Relaxed surfaces of TaW3B4 (Pm)

Miller indices refer to the conventional cell with roughly a = 5.9 Å, b = 3.1 Å, c = 4.5 Å, beta = 90.4°. A slab's termination, or an adsorbate's site, needn't be the most stable one. Unless it was free, the lattice is the bulk crystal's, which may come from another functional.

A (210) slab (20 B, 5 Ta and 15 W atoms), relaxed in PBEsol with the first 16 atoms held:
40
Lattice="4.5468 0 0 -0.0359 8.5882 0 0 0 24.2979" pbc="T T F"
W 1.705 2.802 10.217
Ta 0.499 7.1 10.221
B 0.439 0.842 10.411
B 1.788 5.101 10.375
B 2.716 4.272 11.741
B 4.045 0.002 11.766
W 3.986 2.307 11.93
W 2.758 6.582 11.91
W 1.705 0.578 12.363
Ta 0.499 4.875 12.367
B 1.788 2.877 12.52
B 0.403 7.206 12.557
B 2.716 2.048 13.887
B 4.009 6.366 13.912
W 3.986 0.082 14.075
W 2.758 4.357 14.056
B 2.807 0.201 7.486
B 3.955 4.505 7.519
W 2.82 2.512 7.846
B 0.49 3.127 7.822
W 3.912 6.776 7.821
B 1.699 7.382 7.758
Ta 0.542 0.78 8.073
W 1.669 5.083 8.134
B 4.052 2.216 9.644
B 2.731 6.503 9.639
W 2.791 0.232 9.833
W 3.99 4.504 9.834
Ta 0.488 2.644 14.481
W 1.677 6.951 14.454
B 1.774 0.635 14.665
B 0.421 4.978 14.653
W 2.787 2.094 16.148
W 3.929 6.366 16.147
B 2.706 8.33 16.372
B 3.962 4.07 16.486
W 1.643 4.679 16.452
Ta 0.524 0.383 16.569
B 0.516 2.715 16.826
B 1.662 6.927 16.772

A (001) slab (12 B, 3 Ta and 9 W atoms), relaxed in PBEsol with the first 8 atoms held:
24
Lattice="3.0907 0 0 0 5.9623 0 0 0 27.3523" pbc="T T F"
W 0 1.964 11.997
B 1.545 0.255 12.09
B 0 5.815 13.021
W 1.545 4.09 13.073
W 1.545 1.089 14.283
B 0 2.807 14.332
B 1.545 3.205 15.271
Ta 0 4.96 15.356
B 1.545 0.257 7.588
W 0 1.925 7.657
B 0 5.703 8.161
W 1.545 4.074 8.572
W 1.545 1.071 9.766
B 0 2.793 9.788
B 1.545 3.205 10.756
Ta 0 4.954 10.816
W 0 1.998 16.523
B 1.545 0.283 16.613
W 1.545 4.118 17.617
B 0 5.835 17.579
W 1.545 1.17 18.751
B 0 2.754 19.27
B 1.545 3.262 19.797
Ta 0 4.991 19.825

A (11-1) slab (20 B, 5 Ta and 15 W atoms), relaxed in PBEsol with the first 14 atoms held:
40
Lattice="5.4978 0 0 -1.7672 6.4791 0 0 0 26.1249" pbc="T T F"
B 4.4 1.702 11.169
Ta 2.465 3.094 11.179
B 1.517 5.188 11.618
B -0.129 5.842 12.154
W 0.72 1.431 12.627
B 4.299 2.782 12.666
W 3.462 0.611 12.971
W 3.465 4.879 13.188
B 2.662 2.703 13.521
Ta 0.728 4.095 13.531
B -0.22 6.188 13.971
B -0.1 0.364 14.506
W 4.48 2.431 14.98
B 2.561 3.783 15.018
B 3.399 3.923 7.637
B 2.346 0.735 7.967
W 2.394 5.818 8.086
B 0.631 0.714 8.315
W -0.325 5.059 8.37
W 1.548 2.879 8.542
Ta 4.246 2.075 8.752
B 3.318 4.178 9.368
B 1.602 4.835 9.845
W 2.413 0.43 10.295
B 0.544 1.815 10.313
W 3.446 6.13 10.598
W -0.29 3.9 10.822
W 1.713 1.606 15.324
W 1.722 5.855 15.554
B 0.91 3.688 15.86
Ta -0.99 5.093 15.885
B -0.191 0.705 16.307
B 3.619 1.347 16.776
W 2.69 3.432 17.348
W -0.109 2.63 17.615
W 1.759 0.46 17.783
B 0.816 4.777 17.764
B -0.887 4.735 18.208
Ta 2.767 6.18 18.184
B 3.491 1.677 18.505

A (10-1) slab (12 B, 3 Ta and 9 W atoms), relaxed in PBEsol with the first 8 atoms held:
24
Lattice="3.0907 0 0 0 7.4764 0 0 0 24.9154" pbc="T T F"
Ta 0 3.565 11.076
W 1.545 5.877 11.497
W 1.545 1.519 12.361
B 0 7.211 12.58
B 1.545 3.806 12.874
B 0 2.92 13.368
B 1.545 6.956 13.567
W 0 5.219 13.839
Ta 0 6.348 7.521
W 1.545 1.025 8.022
W 1.545 4.264 8.83
B 0 2.467 8.892
B 1.545 6.543 9.217
B 0 5.637 9.742
B 1.545 2.196 9.974
W 0 0.47 10.227
Ta 0 0.798 14.747
W 1.545 3.127 15.038
W 1.545 6.034 16.009
B 0 4.496 16.66
B 0 0.013 16.969
B 1.545 0.642 17.025
W 0 2.29 17.194
B 1.545 4.032 17.199
